Relaxed structures: I4/mmm ZrH2(101) on Fm-3m Al(100)

8 cells of ZrH2(101) on 10 of Al(100), with [10-1] along [011]; the film is strained by +0.2% and −0.6% in the plane and +0.2% along its normal. The learned potential PET-MAD placed the film on the substrate, for up to three pairs of terminations. DFT then relaxed up to 6 Å on each side of the interface, with the rest of the substrate held and the rest of the film rigid, and the same atoms of each slab alone.

The interface (60 Al, 64 H and 32 Zr atoms), relaxed in r2SCAN+rVV10:
156
Lattice="5.6254 0 0 0 14.0635 0 0 0 35.84" pbc="T T F"
Al 1.404 1.403 7.028
Al 4.217 1.403 7.028
Al 1.404 4.216 7.028
Al 4.217 4.216 7.028
Al 1.404 7.028 7.028
Al 4.217 7.028 7.028
Al 1.404 9.841 7.028
Al 4.217 9.841 7.028
Al 1.404 12.654 7.028
Al 4.217 12.654 7.028
Al 2.81 2.811 9.058
Al 5.623 2.811 9.058
Al 2.81 5.624 9.058
Al 5.623 5.624 9.058
Al 2.81 8.436 9.058
Al 5.623 8.436 9.058
Al 2.81 11.249 9.058
Al 5.623 11.249 9.058
Al 2.81 14.062 9.058
Al 5.623 14.062 9.058
Al 1.406 1.406 11.072
Al 4.219 1.406 11.072
Al 1.406 4.219 11.072
Al 4.219 4.219 11.072
Al 1.406 7.032 11.072
Al 4.219 7.032 11.072
Al 1.406 9.844 11.072
Al 4.219 9.844 11.072
Al 1.406 12.657 11.072
Al 4.219 12.657 11.072
Al 2.819 0.004 13.088
Al 2.824 2.811 13.091
Al 5.617 2.815 13.069
Al 0.001 5.631 13.083
Al 2.813 5.619 13.082
Al 0.012 8.439 13.091
Al 2.804 8.436 13.068
Al 0.006 11.247 13.087
Al 2.808 11.256 13.076
Al 5.62 14.058 13.075
Al 1.369 1.398 15.112
Al 4.215 1.419 15.105
Al 1.37 4.246 15.109
Al 4.203 4.185 15.105
Al 4.183 7.006 15.109
Al 1.392 7.064 15.104
Al 1.402 9.829 15.105
Al 4.181 9.856 15.111
Al 1.376 12.621 15.108
Al 4.19 12.694 15.107
Al 2.809 0.057 17.071
Al 2.817 2.788 17.085
Al 5.624 2.845 17.142
Al 2.805 5.547 17.081
Al 5.619 5.704 17.078
Al 2.812 8.414 17.142
Al 0.005 8.457 17.084
Al 5.62 11.19 17.072
Al 2.804 11.322 17.113
Al 5.618 13.996 17.117
H 0.688 1.254 19.089
H 3.427 3.005 19.081
H 0.674 4.769 19.082
H 3.49 6.526 19.081
H 0.614 8.289 19.08
H 3.501 10.041 19.089
H 0.647 11.795 19.077
H 3.455 13.563 19.077
Zr 4.372 1.26 19.484
Zr 4.373 4.748 19.526
Zr 1.562 6.546 19.52
Zr 1.56 10.033 19.486
Zr 4.367 11.816 19.597
Zr 1.553 13.544 19.606
Zr 1.538 3.017 19.66
Zr 4.352 8.28 19.662
H 2.438 4.795 20.348
H 5.252 6.5 20.347
H 5.257 10.054 20.35
H 2.444 1.243 20.351
H 5.223 2.999 20.358
H 2.41 8.294 20.358
H 2.427 11.775 20.353
H 5.237 13.583 20.354
H 4.276 1.251 21.681
H 4.278 4.773 21.697
H 1.465 6.522 21.694
H 1.464 10.045 21.682
H 4.277 11.796 21.727
H 1.463 13.562 21.731
H 1.46 3.01 21.758
H 4.273 8.285 21.759
Zr 2.364 1.249 22.424
Zr 5.15 3.008 22.408
Zr 2.36 4.778 22.417
Zr 5.173 6.517 22.417
Zr 2.337 8.286 22.407
Zr 5.177 10.047 22.424
Zr 2.349 11.793 22.412
Zr 5.16 13.564 22.412
H 0.387 1.256 23.118
H 3.193 3.014 23.121
H 0.388 4.759 23.117
H 3.201 6.535 23.117
H 0.381 8.281 23.121
H 3.2 10.038 23.117
H 0.385 11.809 23.119
H 3.197 13.55 23.119
H 2.123 1.252 24.504
H 4.936 3.01 24.504
H 2.123 4.768 24.504
H 4.936 6.525 24.504
H 2.123 8.283 24.504
H 4.936 10.041 24.504
H 2.123 11.799 24.504
H 4.936 13.557 24.504
Zr 0.173 1.251 25.188
Zr 2.985 3.009 25.188
Zr 0.173 4.767 25.188
Zr 2.985 6.525 25.188
Zr 0.173 8.283 25.188
Zr 2.985 10.041 25.188
Zr 0.173 11.799 25.188
Zr 2.985 13.556 25.188
H 3.839 1.252 25.95
H 1.026 3.01 25.95
H 3.839 4.767 25.95
H 1.026 6.525 25.95
H 3.839 8.283 25.95
H 1.026 10.041 25.95
H 3.839 11.799 25.95
H 1.026 13.557 25.95
H 5.556 1.249 27.321
H 2.743 3.007 27.321
H 5.556 4.765 27.321
H 2.743 6.523 27.321
H 5.556 8.281 27.321
H 2.743 10.039 27.321
H 5.556 11.796 27.321
H 2.743 13.554 27.321
Zr 3.593 1.246 27.983
Zr 0.78 3.004 27.983
Zr 3.593 4.762 27.983
Zr 0.78 6.52 27.983
Zr 3.593 8.278 27.983
Zr 0.78 10.036 27.983
Zr 3.593 11.794 27.983
Zr 0.78 13.552 27.983
H 1.685 1.252 28.852
H 4.497 3.01 28.852
H 1.685 4.767 28.852
H 4.497 6.525 28.852
H 1.685 8.283 28.852
H 4.497 10.041 28.852
H 1.685 11.799 28.852
H 4.497 13.557 28.852

The strained slab of I4/mmm ZrH2(101) alone (64 H and 32 Zr atoms), relaxed in r2SCAN+rVV10:
96
Lattice="5.6254 0 0 0 14.0635 0 0 0 24" pbc="T T F"
H 0.999 1.288 7.008
H 3.812 3.046 7.008
H 0.999 4.804 7.008
H 3.812 6.562 7.008
H 0.999 8.32 7.008
H 3.812 10.078 7.008
H 0.999 11.836 7.008
H 3.812 13.594 7.008
Zr 4.717 1.288 7.873
Zr 1.904 3.046 7.873
Zr 4.717 4.804 7.873
Zr 1.904 6.562 7.873
Zr 4.716 8.319 7.873
Zr 1.904 10.077 7.873
Zr 4.717 11.835 7.873
Zr 1.904 13.593 7.873
H 2.747 1.287 8.502
H 5.56 3.045 8.502
H 2.747 4.803 8.502
H 5.56 6.561 8.502
H 2.747 8.319 8.502
H 5.56 10.077 8.502
H 2.747 11.835 8.502
H 5.56 13.593 8.502
H 4.439 1.279 9.879
H 1.627 3.037 9.879
H 4.439 4.795 9.879
H 1.627 6.553 9.879
H 4.439 8.311 9.879
H 1.627 10.069 9.879
H 4.44 11.826 9.879
H 1.627 13.584 9.879
Zr 2.458 1.277 10.618
Zr 5.27 3.035 10.618
Zr 2.458 4.793 10.618
Zr 5.271 6.551 10.618
Zr 2.458 8.309 10.618
Zr 5.271 10.067 10.618
Zr 2.458 11.825 10.618
Zr 5.271 13.583 10.618
H 0.492 1.276 11.31
H 3.305 3.034 11.31
H 0.492 4.792 11.31
H 3.305 6.55 11.31
H 0.492 8.308 11.31
H 3.305 10.066 11.31
H 0.492 11.824 11.31
H 3.305 13.582 11.31
H 2.155 1.265 12.676
H 4.968 3.023 12.676
H 2.155 4.781 12.676
H 4.968 6.539 12.676
H 2.155 8.297 12.676
H 4.968 10.055 12.676
H 2.155 11.813 12.676
H 4.968 13.571 12.676
Zr 0.204 1.264 13.36
Zr 3.017 3.022 13.36
Zr 0.204 4.78 13.36
Zr 3.017 6.538 13.36
Zr 0.204 8.296 13.36
Zr 3.017 10.054 13.36
Zr 0.204 11.812 13.36
Zr 3.017 13.57 13.36
H 3.87 1.265 14.122
H 1.058 3.023 14.122
H 3.87 4.781 14.122
H 1.058 6.539 14.122
H 3.87 8.297 14.122
H 1.058 10.055 14.122
H 3.87 11.812 14.122
H 1.058 13.57 14.122
H 5.588 1.262 15.493
H 2.775 3.02 15.493
H 5.588 4.778 15.493
H 2.775 6.536 15.493
H 5.588 8.294 15.493
H 2.775 10.052 15.493
H 5.588 11.81 15.493
H 2.775 13.568 15.493
Zr 3.624 1.26 16.156
Zr 0.811 3.018 16.156
Zr 3.624 4.776 16.156
Zr 0.811 6.534 16.156
Zr 3.624 8.292 16.156
Zr 0.811 10.05 16.156
Zr 3.624 11.807 16.156
Zr 0.811 13.565 16.156
H 1.716 1.265 17.025
H 4.529 3.023 17.025
H 1.716 4.781 17.025
H 4.529 6.539 17.025
H 1.716 8.297 17.025
H 4.529 10.055 17.025
H 1.716 11.813 17.025
H 4.529 13.57 17.025
